Relaxed surfaces of SrCaYRuO6 (P21)

Miller indices refer to the conventional cell with roughly a = 5.7 Å, b = 5.8 Å, c = 9.8 Å, beta = 124.7°. A slab's termination, or an adsorbate's site, needn't be the most stable one. Unless it was free, the lattice is the bulk crystal's, which may come from another functional.

A (001) slab (2 Ca, 12 O, 2 Ru, 2 Sr and 2 Y atoms), relaxed in r2SCAN with the first 10 atoms held:
20
Lattice="5.648 0 0 0 5.7962 0 0 0 22.0503" pbc="T T F"
O 2.507 1.621 9.375
O 3.039 4.708 9.403
Ru 1.454 0.002 9.797
Y 4.286 2.912 9.81
O 5.543 1.112 10.143
O 0.416 4.191 10.194
O 1.935 0.132 11.708
Sr 1.42 2.648 11.861
Sr 4.392 5.546 11.865
O 3.877 3.03 12.018
O 4.888 2.575 7.776
O 0.947 5.543 7.962
Ca 4.439 0.39 8.095
Ca 1.321 3.243 8.107
O 5.567 1.386 13.52
O 0.154 4.092 13.593
Ru 4.287 2.864 13.802
Y 1.555 5.76 13.92
O 3.165 4.365 14.113
O 2.981 1.675 14.366

A (001) slab (2 Ca, 12 O, 2 Ru, 2 Sr and 2 Y atoms), relaxed in r2SCAN with the first 10 atoms held:
20
Lattice="5.648 0 0 0 5.7962 0 0 0 22.0503" pbc="T T F"
O 2.507 1.621 8.08
O 3.039 4.708 8.107
Ru 1.454 0.002 8.501
Y 4.286 2.912 8.514
O 5.543 1.112 8.847
O 0.416 4.191 8.899
O 1.935 0.132 10.412
Sr 1.42 2.648 10.565
Sr 4.392 5.546 10.57
O 3.877 3.03 10.723
O 4.89 2.578 6.482
O 0.945 5.542 6.665
Ca 4.435 0.387 6.805
Ca 1.32 3.253 6.807
O 5.557 1.387 12.222
O 0.173 4.098 12.231
Ru 4.301 2.868 12.499
Y 1.557 5.735 12.636
O 2.921 1.658 12.848
O 3.236 4.364 12.916

A (001) slab (2 Ca, 12 O, 2 Ru, 2 Sr and 2 Y atoms), relaxed in r2SCAN with the first 6 atoms held:
20
Lattice="5.648 0 0 0 5.7962 0 0 0 22.0503" pbc="T T F"
O 2.921 1.658 6.626
O 3.236 4.364 6.558
Y 1.557 5.735 6.838
Ru 4.301 2.868 6.975
O 0.173 4.098 7.243
O 5.557 1.387 7.252
Sr 1.437 2.661 8.81
O 3.934 2.972 8.801
Sr 4.405 5.61 8.78
O 1.926 0.088 8.998
O 5.538 1.061 10.626
O 0.5 4.137 10.629
Ru 1.505 0.014 10.968
Y 4.3 2.952 11.013
O 2.508 1.661 11.333
O 3.128 4.769 11.342
Ca 4.509 0.386 12.657
Ca 1.35 3.257 12.665
O 1.035 5.571 12.809
O 4.918 2.582 13.024

A (001) slab with OH added as an adsorbate (2 Ca, 1 H, 13 O, 2 Ru, 2 Sr and 2 Y atoms, net moment 1 μB), relaxed in r2SCAN with the first 6 atoms held:
22
Lattice="5.648 0 0 0 5.7962 0 0 0 22.0503" pbc="T T F"
O 4.89 2.578 6.558
O 0.945 5.542 6.741
Ca 4.435 0.387 6.881
Ca 1.32 3.253 6.883
O 2.507 1.621 8.156
O 3.039 4.708 8.183
Ru 1.451 0.007 8.562
Y 4.267 2.963 8.566
O 5.512 1.076 8.903
O 0.49 4.137 8.957
O 1.873 0.088 10.56
Sr 1.451 2.697 10.701
O 3.957 2.903 10.75
Sr 4.359 5.702 10.774
O 0.084 1.443 12.4
O 0.103 4.029 12.372
Ru 4.286 2.873 12.687
Y 1.492 5.764 12.728
O 3.276 1.341 12.802
O 3.016 4.161 12.86
O 4.678 2.878 14.594
H 4.26 2.103 14.984

A (001) slab with OH added as an adsorbate (2 Ca, 1 H, 13 O, 2 Ru, 2 Sr and 2 Y atoms, net moment 1 μB), relaxed in r2SCAN with the first 6 atoms held:
22
Lattice="5.648 0 0 0 5.7962 0 0 0 22.0503" pbc="T T F"
O 4.89 2.578 6.558
O 0.945 5.542 6.741
Ca 4.435 0.387 6.881
Ca 1.32 3.253 6.883
O 2.507 1.621 8.156
O 3.039 4.708 8.183
Ru 1.452 0.006 8.565
Y 4.265 2.94 8.566
O 5.505 1.045 8.911
O 0.455 4.14 8.951
O 1.864 0.11 10.567
O 3.943 2.862 10.744
Sr 4.347 5.616 10.734
Sr 1.442 2.707 10.751
O 5.556 1.438 12.329
O 0.07 4.119 12.358
Ru 4.291 2.845 12.664
Y 1.494 5.736 12.732
O 3.11 4.282 12.763
O 2.942 1.606 12.947
O 4.718 2.872 14.556
H 4.073 2.315 15.008

A (001) slab with O added as an adsorbate (2 Ca, 13 O, 2 Ru, 2 Sr and 2 Y atoms, net moment 4 μB), relaxed in r2SCAN with the first 6 atoms held:
21
Lattice="5.648 0 0 0 5.7962 0 0 0 22.0503" pbc="T T F"
O 4.89 2.578 6.558
O 0.945 5.542 6.741
Ca 4.435 0.387 6.881
Ca 1.32 3.253 6.883
O 2.507 1.621 8.156
O 3.039 4.708 8.183
Ru 1.442 0.002 8.553
Y 4.266 2.967 8.578
O 5.51 1.072 8.893
O 0.507 4.122 8.934
O 1.831 0.081 10.56
Sr 1.434 2.696 10.72
Sr 4.301 5.763 10.746
O 4.036 2.853 10.774
O 5.608 4.17 12.22
O 5.606 1.429 12.476
O 2.973 1.613 12.634
Y 1.449 5.735 12.709
Ru 4.291 2.887 12.81
O 3.021 4.249 12.918
O 4.776 2.867 14.429

A (001) slab with O added as an adsorbate (2 Ca, 13 O, 2 Ru, 2 Sr and 2 Y atoms, net moment 4 μB), relaxed in r2SCAN with the first 6 atoms held:
21
Lattice="5.648 0 0 0 5.7962 0 0 0 22.0503" pbc="T T F"
O 4.89 2.578 6.558
O 0.945 5.542 6.741
Ca 4.435 0.387 6.881
Ca 1.32 3.253 6.883
O 2.507 1.621 8.156
O 3.039 4.708 8.183
Ru 1.449 0.004 8.557
Y 4.267 2.937 8.576
O 5.502 1.042 8.903
O 0.461 4.135 8.934
O 1.858 0.115 10.552
Sr 4.321 5.619 10.722
Sr 1.425 2.714 10.762
O 3.992 2.878 10.784
O 0.029 4.166 12.241
O 5.516 1.409 12.323
Y 1.437 5.702 12.685
Ru 4.268 2.821 12.754
O 3.011 4.197 12.756
O 2.931 1.573 12.859
O 4.833 3.004 14.333

A (001) slab (2 Ca, 12 O, 2 Ru, 2 Sr and 2 Y atoms), relaxed in r2SCAN with the first 6 atoms held:
20
Lattice="5.648 0 0 0 5.7962 0 0 0 22.0503" pbc="T T F"
O 4.89 2.578 6.558
O 0.945 5.542 6.741
Ca 4.435 0.387 6.881
Ca 1.32 3.253 6.883
O 2.507 1.621 8.156
O 3.039 4.708 8.183
Y 4.265 2.947 8.533
Ru 1.451 0.002 8.576
O 5.501 1.051 8.931
O 0.455 4.13 8.951
O 1.872 0.093 10.556
O 3.927 2.898 10.721
Sr 1.408 2.673 10.774
Sr 4.356 5.641 10.803
O 5.565 1.4 12.403
O 0.086 4.113 12.369
Ru 4.267 2.837 12.536
Y 1.519 5.717 12.749
O 2.924 1.585 12.892
O 3.128 4.287 12.894

A (001) slab with O2H added as an adsorbate (2 Ca, 1 H, 14 O, 2 Ru, 2 Sr and 2 Y atoms, net moment 1 μB), relaxed in r2SCAN with the first 6 atoms held:
23
Lattice="5.648 0 0 0 5.7962 0 0 0 22.0503" pbc="T T F"
O 4.89 2.578 6.558
O 0.945 5.542 6.741
Ca 4.435 0.387 6.881
Ca 1.32 3.253 6.883
O 2.507 1.621 8.156
O 3.039 4.708 8.183
Y 4.266 2.962 8.563
Ru 1.444 5.794 8.565
O 5.503 1.074 8.913
O 0.501 4.119 8.933
O 1.846 0.06 10.555
Sr 1.469 2.671 10.684
O 3.963 3.051 10.758
Sr 4.336 5.664 10.753
O 0.101 4.078 12.267
O 0.011 1.446 12.405
O 3.121 1.469 12.542
Ru 4.321 2.874 12.687
Y 1.496 5.754 12.761
O 3.084 4.23 13.02
O 4.647 2.858 14.607
O 5.636 1.924 15.071
H 0.064 2.234 15.984

A (001) slab with O2H added as an adsorbate (2 Ca, 1 H, 14 O, 2 Ru, 2 Sr and 2 Y atoms, net moment 1 μB), relaxed in r2SCAN with the first 6 atoms held:
23
Lattice="5.648 0 0 0 5.7962 0 0 0 22.0503" pbc="T T F"
O 4.89 2.578 6.558
O 0.945 5.542 6.741
Ca 4.435 0.387 6.881
Ca 1.32 3.253 6.883
O 2.507 1.621 8.156
O 3.039 4.708 8.183
Y 4.265 2.967 8.548
Ru 1.441 0.005 8.572
O 5.506 1.08 8.897
O 0.496 4.122 8.939
O 1.842 0.119 10.568
Sr 1.436 2.641 10.697
O 3.946 2.841 10.749
Sr 4.298 5.697 10.737
O 0.048 4.128 12.06
O 5.513 1.365 12.499
Ru 4.315 2.877 12.639
O 2.873 1.733 12.797
Y 1.434 5.7 12.817
O 3.163 4.428 12.936
H 4.307 4.935 14.066
O 5.066 3.272 14.38
O 5.119 4.653 14.604

A (001) slab with O2H added as an adsorbate (2 Ca, 1 H, 14 O, 2 Ru, 2 Sr and 2 Y atoms, net moment 1 μB), relaxed in r2SCAN with the first 6 atoms held:
23
Lattice="5.648 0 0 0 5.7962 0 0 0 22.0503" pbc="T T F"
O 4.89 2.578 6.558
O 0.945 5.542 6.741
Ca 4.435 0.387 6.881
Ca 1.32 3.253 6.883
O 2.507 1.621 8.156
O 3.039 4.708 8.183
Y 4.26 2.936 8.563
Ru 1.455 5.791 8.571
O 5.514 1.063 8.93
O 0.444 4.141 8.933
O 1.889 0.08 10.566
Sr 1.424 2.625 10.687
Sr 4.361 5.564 10.703
O 3.858 3.017 10.764
O 0.182 4.083 12.239
O 5.495 1.339 12.302
Ru 4.36 2.821 12.625
Y 1.461 5.754 12.755
O 2.85 1.738 12.897
O 3.338 4.56 13.087
H 3.955 4.925 13.754
O 4.977 2.985 14.519
O 5.266 4.179 14.929
